Relaxed structures from a DFT study of these cases:
- the reaction O-H* + MoCl5 → O-MoCl4* + HCl on amorphous TiO2 with 4.1 OH per nm²
- the reaction MoCl5 → MoCl4* + Cl* (with one of the surface's O pulled off it and onto the Mo) on amorphous TiO2 with 4.1 OH per nm²
- MoCl5 adsorbed on amorphous TiO2 with 4.1 OH per nm²

They can include metastable forms and reference structures, such as a clean host or a free molecule. Learned potentials proposed many of the starting structures, and made any amorphous part.

A slab (Cl5H6MoO75Ti36, net moment 1 μB), relaxed in r2SCAN+rVV10 with the first 47 atoms held:
123
Lattice="13 0 0 -6.5 11.2583 0 0 0 30" pbc="T T F"
O 7.145 3.862 6
O -3.152 5.491 6.403
O 4.19 3.112 6.476
O 3.922 0.177 6.751
Ti 8.773 4.061 6.781
O -2.293 8.465 6.923
O 9.6 2.466 7.042
Ti 5.65 3.967 7.07
Ti -2.344 6.75 7.476
Ti 3.905 1.723 7.724
O 5.365 5.664 7.66
Ti -2.189 10.043 7.885
O -0.652 6.258 7.987
Ti 9.406 1.253 8.396
O 8.118 4.448 8.43
O 4.618 8.38 8.356
O 4.009 11.092 8.418
O 5.609 2.754 8.466
O 7.615 0.843 8.588
O 2.293 1.978 8.579
O -0.467 9.516 8.633
O -3.709 9.711 8.83
Ti 5.281 6.845 9.042
O 4.681 0.531 9.054
O -3.212 6.684 9.059
O 7.301 7.459 9.077
O 1.489 4.777 9.332
O 6.505 10.214 9.358
Ti 4.756 9.804 9.48
Ti 6.247 1.338 9.596
Ti 8.244 5.801 9.605
Ti 0.102 5.889 9.558
Ti -5.104 9.102 9.731
O 9.808 2.031 9.946
O 3.756 6.204 9.909
Ti 1.299 1.832 10.098
Ti 0.307 9.35 10.187
O 2.165 9.78 10.227
O -0.526 1.768 10.281
O 6.402 5.481 10.282
O 0.693 7.411 10.531
Ti 2.87 4.807 10.566
O -1.097 5.112 10.661
O 4.293 3.589 10.766
O 5.373 8.192 10.752
O -0.17 11.157 10.923
O 1.778 0.325 10.963
O 6.775 2.554 11.089
O 8.886 5.012 11.143
Ti 10.993 1.429 11.206
O -1.402 8.985 11.218
O 1.808 3.085 11.341
O 4.374 10.728 11.277
Ti 5.809 4.256 11.441
O -4.397 8.82 11.442
Ti -2.463 4.942 11.818
Ti 2.664 10.129 11.944
O 10.685 3.063 12.149
O 1.979 5.536 12.098
O 8.766 0.712 12.174
Ti 1.524 7.301 12.269
Ti -2.815 8.594 12.305
O 4.704 5.603 12.356
Ti 5.088 7.531 12.38
O 3.122 8.165 12.372
O 0.917 9.336 12.385
O -2.521 6.764 12.48
Ti -0.732 10.408 12.627
Ti 2.156 0.061 12.734
Ti 7.452 1.827 12.702
O -2.665 10.606 12.762
O 6.808 7.043 12.96
O 11.922 1.209 13.083
Ti 1.888 3.365 13.215
O 6.319 3.884 13.318
O 6.28 0.698 13.499
O 5.448 9.036 13.469
O 2.171 1.624 13.59
O -5.555 10.365 13.681
O -2.19 4.797 13.769
O 0.452 6.87 13.806
O -1.17 8.968 13.85
Ti -1.421 3.021 13.861
O 0.288 3.707 13.945
O -3.781 8.19 14.046
Ti 7.317 8.411 14.012
Ti 5.343 10.846 13.996
O 8.37 2.611 14.137
H 0.424 5.935 14.071
O 3.254 4.031 14.209
Ti 4.771 4.967 14.178
O 3.508 10.649 14.198
Ti -3.007 6.447 14.36
O 4.39 6.708 14.629
O 8.482 5.659 14.876
Ti 7.463 4.166 15.033
O 1.298 9.199 15.133
H 7.081 0.438 15.19
Ti -0.193 8.263 15.205
O 10.814 2.512 15.367
O 5.874 4.693 15.671
O -1.77 6.877 15.672
O 6.757 8.079 15.683
O 5.849 11.249 15.702
O 7.868 0.487 15.755
Ti 9.1 1.959 15.83
Ti 2.69 10.15 15.892
Ti 5.042 7.554 16.13
H 6.665 10.911 16.087
O 4.009 9.007 16.333
O 8.216 3.332 16.521
H -1.838 6.739 16.645
O 9.967 0.499 16.836
H 10.943 0.468 16.771
Cl 1.008 6.746 16.787
Cl -1.205 9.579 16.886
O 4.97 6.6 17.637
H 5.294 5.696 17.722
Cl 1.744 9.658 18.211
O -1.455 7.038 18.362
Mo -0.129 8.019 18.697
Cl 1.12 6.828 20.163
Cl -0.918 9.438 20.29

A slab (H6O75Ti36), relaxed in r2SCAN+rVV10 with the first 47 atoms held:
117
Lattice="13 0 0 -6.5 11.2583 0 0 0 30" pbc="T T F"
O 7.145 3.862 6
O -3.152 5.491 6.403
O 4.19 3.112 6.476
O 3.922 0.177 6.751
Ti 8.773 4.061 6.781
O -2.293 8.465 6.923
O 9.6 2.466 7.042
Ti 5.65 3.967 7.07
Ti -2.344 6.75 7.476
Ti 3.905 1.723 7.724
O 5.365 5.664 7.66
Ti -2.189 10.043 7.885
O -0.652 6.258 7.987
Ti 9.406 1.253 8.396
O 8.118 4.448 8.43
O 4.618 8.38 8.356
O 4.009 11.092 8.418
O 5.609 2.754 8.466
O 7.615 0.843 8.588
O 2.293 1.978 8.579
O -0.467 9.516 8.633
O -3.709 9.711 8.83
Ti 5.281 6.845 9.042
O 4.681 0.531 9.054
O -3.212 6.684 9.059
O 7.301 7.459 9.077
O 1.489 4.777 9.332
O 6.505 10.214 9.358
Ti 4.756 9.804 9.48
Ti 6.247 1.338 9.596
Ti 8.244 5.801 9.605
Ti 0.102 5.889 9.558
Ti -5.104 9.102 9.731
O 9.808 2.031 9.946
O 3.756 6.204 9.909
Ti 1.299 1.832 10.098
Ti 0.307 9.35 10.187
O 2.165 9.78 10.227
O -0.526 1.768 10.281
O 6.402 5.481 10.282
O 0.693 7.411 10.531
Ti 2.87 4.807 10.566
O -1.097 5.112 10.661
O 4.293 3.589 10.766
O 5.373 8.192 10.752
O -0.17 11.157 10.923
O 1.778 0.325 10.963
O 6.778 2.568 11.08
O 8.897 5.013 11.145
Ti 10.988 1.419 11.194
O -1.397 8.967 11.245
O 1.809 3.081 11.342
O 4.392 10.726 11.271
Ti 5.805 4.257 11.444
O -4.39 8.772 11.437
Ti -2.458 4.937 11.819
Ti 2.668 10.106 11.956
O 1.963 5.519 12.094
O 8.777 0.706 12.153
O 10.686 3.052 12.158
Ti 1.489 7.292 12.314
Ti -2.813 8.599 12.323
O 4.682 5.593 12.365
Ti 5.067 7.51 12.361
O 3.119 8.13 12.369
O 0.931 9.339 12.417
O -2.508 6.754 12.505
Ti 2.149 0.099 12.729
Ti 7.455 1.806 12.67
Ti -0.752 10.402 12.654
O -2.704 10.643 12.685
O 6.793 6.993 12.982
O 11.948 1.202 13.078
Ti 1.875 3.395 13.213
O 6.313 3.896 13.324
O 6.274 0.715 13.495
O 5.461 8.996 13.452
O 2.154 1.656 13.602
O -5.57 10.341 13.628
O -2.197 4.776 13.786
O 0.454 6.831 13.841
Ti -1.438 3 13.869
O 0.263 3.703 13.945
O -1.228 9.124 13.891
Ti 5.431 10.819 13.917
H 0.295 5.878 13.952
Ti 7.315 8.372 13.997
O 3.52 10.539 14.02
O 8.357 2.584 14.123
O -3.78 8.156 14.075
O 3.24 4.049 14.224
Ti 4.765 4.971 14.192
Ti -3.01 6.411 14.365
O 4.387 6.706 14.673
O 8.481 5.623 14.907
H 7.102 0.368 15.043
Ti 7.449 4.129 15.028
Ti -0.302 8.343 15.338
O 1.497 8.914 15.27
O 10.784 2.435 15.362
O 7.883 0.354 15.625
Ti 2.751 10.079 15.643
O 5.865 4.648 15.685
O -1.728 6.784 15.698
O 6.746 8.129 15.688
O 5.809 11.15 15.657
Ti 9.065 1.887 15.805
H 6.33 10.493 16.14
Ti 5.034 7.581 16.156
O 8.174 3.242 16.517
H -2.024 7.151 16.547
O 4.017 9.018 16.458
O -0.834 8.977 16.748
O 9.857 0.406 16.842
H 10.827 0.406 16.883
H 5.366 5.655 17.553
O 5.02 6.554 17.629

A slab (Cl5H6MoO75Ti36, net moment 1 μB), relaxed in r2SCAN+rVV10 with the first 47 atoms held:
123
Lattice="13 0 0 -6.5 11.2583 0 0 0 30" pbc="T T F"
O 7.145 3.862 6
O -3.152 5.491 6.403
O 4.19 3.112 6.476
O 3.922 0.177 6.751
Ti 8.773 4.061 6.781
O -2.293 8.465 6.923
O 9.6 2.466 7.042
Ti 5.65 3.967 7.07
Ti -2.344 6.75 7.476
Ti 3.905 1.723 7.724
O 5.365 5.664 7.66
Ti -2.189 10.043 7.885
O -0.652 6.258 7.987
Ti 9.406 1.253 8.396
O 8.118 4.448 8.43
O 4.618 8.38 8.356
O 4.009 11.092 8.418
O 5.609 2.754 8.466
O 7.615 0.843 8.588
O 2.293 1.978 8.579
O -0.467 9.516 8.633
O -3.709 9.711 8.83
Ti 5.281 6.845 9.042
O 4.681 0.531 9.054
O -3.212 6.684 9.059
O 7.301 7.459 9.077
O 1.489 4.777 9.332
O 6.505 10.214 9.358
Ti 4.756 9.804 9.48
Ti 6.247 1.338 9.596
Ti 8.244 5.801 9.605
Ti 0.102 5.889 9.558
Ti -5.104 9.102 9.731
O 9.808 2.031 9.946
O 3.756 6.204 9.909
Ti 1.299 1.832 10.098
Ti 0.307 9.35 10.187
O 2.165 9.78 10.227
O -0.526 1.768 10.281
O 6.402 5.481 10.282
O 0.693 7.411 10.531
Ti 2.87 4.807 10.566
O -1.097 5.112 10.661
O 4.293 3.589 10.766
O 5.373 8.192 10.752
O -0.17 11.157 10.923
O 1.778 0.325 10.963
O 6.776 2.555 11.09
O 8.886 5.013 11.144
Ti 10.993 1.429 11.206
O -1.403 8.984 11.219
O 1.808 3.086 11.341
O 4.374 10.728 11.276
Ti 5.809 4.257 11.441
O -4.397 8.819 11.442
Ti -2.463 4.942 11.818
Ti 2.665 10.128 11.945
O 10.685 3.063 12.149
O 1.978 5.536 12.098
O 8.767 0.712 12.173
Ti 1.523 7.301 12.269
Ti -2.816 8.594 12.305
O 4.702 5.603 12.355
Ti 5.087 7.53 12.38
O 3.122 8.165 12.37
O 0.916 9.336 12.385
O -2.52 6.765 12.481
Ti -0.733 10.408 12.627
Ti 2.156 0.061 12.734
Ti 7.454 1.826 12.7
O -2.665 10.606 12.763
O 6.806 7.041 12.961
O 11.92 1.208 13.085
Ti 1.887 3.365 13.215
O 6.316 3.886 13.32
O 6.281 0.698 13.498
O 5.448 9.037 13.467
O 2.169 1.624 13.59
O -5.557 10.364 13.678
O -2.192 4.797 13.769
O 0.452 6.87 13.807
Ti -1.422 3.021 13.861
O 0.287 3.71 13.942
O -1.17 8.969 13.852
O -3.782 8.19 14.047
Ti 7.316 8.41 14.012
Ti 5.345 10.845 13.996
O 8.369 2.614 14.135
H 0.421 5.933 14.068
O 3.253 4.031 14.21
Ti 4.768 4.968 14.177
O 3.506 10.645 14.193
Ti -3.007 6.447 14.36
O 4.386 6.711 14.626
O 8.483 5.659 14.877
Ti 7.46 4.169 15.031
O 1.299 9.197 15.132
H 7.082 0.437 15.181
Ti -0.193 8.262 15.205
O 10.812 2.512 15.367
O 7.868 0.486 15.749
O 5.872 4.701 15.67
O -1.768 6.876 15.673
O 6.753 8.081 15.683
O 5.851 11.25 15.701
Ti 9.097 1.961 15.828
Ti 2.691 10.15 15.887
Ti 5.038 7.551 16.129
H 6.635 10.865 16.107
O 4.011 9.008 16.331
O 8.211 3.331 16.52
H -1.834 6.736 16.645
O 9.964 0.501 16.834
H 10.94 0.473 16.77
Cl 1.011 6.747 16.789
Cl -1.202 9.574 16.89
O 4.963 6.597 17.636
H 5.287 5.693 17.719
Cl 1.746 9.66 18.211
O -1.446 7.038 18.37
Mo -0.119 8.018 18.703
Cl 1.135 6.826 20.164
Cl -0.907 9.436 20.299
